Relaxed structures from a DFT study of these cases:
- a 2-atom Ru cluster on bare ZrN(100)
- a single Ru adatom on bare ZrN(100)
- a 3-atom Ru cluster on bare ZrN(100)
- a 4-atom Ru cluster on bare ZrN(100)
- a 5-atom Ru cluster on bare ZrN(100)
- a 6-atom Ru cluster on bare ZrN(100)

They can include metastable forms and reference structures, such as a clean host or a free molecule. Learned potentials proposed many of the starting structures, and made any amorphous part.

A slab (N52Ru6Zr52, net moment 0.3 μB), relaxed in PBEsol with the first 52 atoms held:
110
Lattice="11.6696 0 0 0 11.6696 0 0 0 25.4" pbc="T T F"
N 0 0 2
Zr 2.244 0.449 2
N 4.488 0.898 2
Zr 6.732 1.346 2
N 8.977 1.795 2
Zr 11.221 2.244 2
N 1.795 2.693 2
Zr 4.04 3.142 2
N 6.284 3.591 2
Zr 8.528 4.04 2
N 10.772 4.488 2
Zr 1.346 4.937 2
N 3.591 5.386 2
Zr 5.835 5.835 2
N 8.079 6.284 2
Zr 10.323 6.732 2
N 0.898 7.181 2
Zr 3.142 7.63 2
N 5.386 8.079 2
Zr 7.63 8.528 2
N 9.874 8.977 2
Zr 0.449 9.425 2
N 2.693 9.874 2
Zr 4.937 10.323 2
N 7.181 10.772 2
Zr 9.425 11.221 2
Zr 0 0 4.289
N 2.244 0.449 4.289
Zr 4.488 0.898 4.289
N 6.732 1.346 4.289
Zr 8.977 1.795 4.289
N 11.221 2.244 4.289
Zr 1.795 2.693 4.289
N 4.04 3.142 4.289
Zr 6.284 3.591 4.289
N 8.528 4.04 4.289
Zr 10.772 4.488 4.289
N 1.346 4.937 4.289
Zr 3.591 5.386 4.289
N 5.835 5.835 4.289
Zr 8.079 6.284 4.289
N 10.323 6.732 4.289
Zr 0.898 7.181 4.289
N 3.142 7.63 4.289
Zr 5.386 8.079 4.289
N 7.63 8.528 4.289
Zr 9.874 8.977 4.289
N 0.449 9.425 4.289
Zr 2.693 9.874 4.289
N 4.937 10.323 4.289
Zr 7.181 10.772 4.289
N 9.425 11.221 4.289
N 0.003 0.002 6.525
Zr 8.529 4.041 6.533
Zr 1.349 4.937 6.545
Zr 10.331 6.736 6.542
Zr 3.133 7.633 6.545
Zr 7.636 8.529 6.537
Zr 4.94 10.331 6.546
Zr 2.258 0.447 6.58
Zr 6.731 1.341 6.599
N 8.97 1.806 6.593
Zr 11.23 2.256 6.564
N 1.805 2.701 6.627
Zr 4.042 3.131 6.552
N 6.284 3.588 6.619
N 10.774 4.499 6.63
N 3.586 5.384 6.591
Zr 5.83 5.827 6.559
N 8.083 6.282 6.593
N 0.899 7.177 6.632
N 5.384 8.079 6.587
N 9.871 8.966 6.628
Zr 0.446 9.421 6.57
N 2.7 9.868 6.634
N 7.171 10.764 6.62
Zr 9.412 11.222 6.561
N 4.492 0.894 6.655
Zr 0.002 0.007 8.745
N 2.293 0.448 8.703
N 11.213 2.301 8.685
Zr 3.598 5.4 8.735
Zr 8.068 6.278 8.731
Zr 5.382 8.044 8.728
N 0.452 9.392 8.69
N 9.415 11.189 8.7
N 6.689 1.388 8.797
N 4.037 3.164 8.842
Zr 6.271 3.627 8.787
N 8.524 4.076 8.809
Zr 10.779 4.502 8.827
N 1.369 4.955 8.849
N 10.302 6.713 8.846
Zr 0.896 7.186 8.83
N 4.927 10.28 8.817
Zr 4.475 0.888 8.888
Zr 8.972 1.874 8.851
Zr 1.812 2.727 8.886
N 5.836 5.832 8.9
N 3.151 7.632 8.857
N 7.627 8.511 8.851
Zr 9.878 8.924 8.879
Zr 2.717 9.844 8.874
Zr 7.163 10.721 8.876
Ru 1.763 0.394 10.635
Ru 7.352 0.91 10.625
Ru 11.308 1.856 10.647
Ru 0.209 9.845 10.626
Ru 9.659 11.544 10.678
Ru 11.557 11.628 12.234
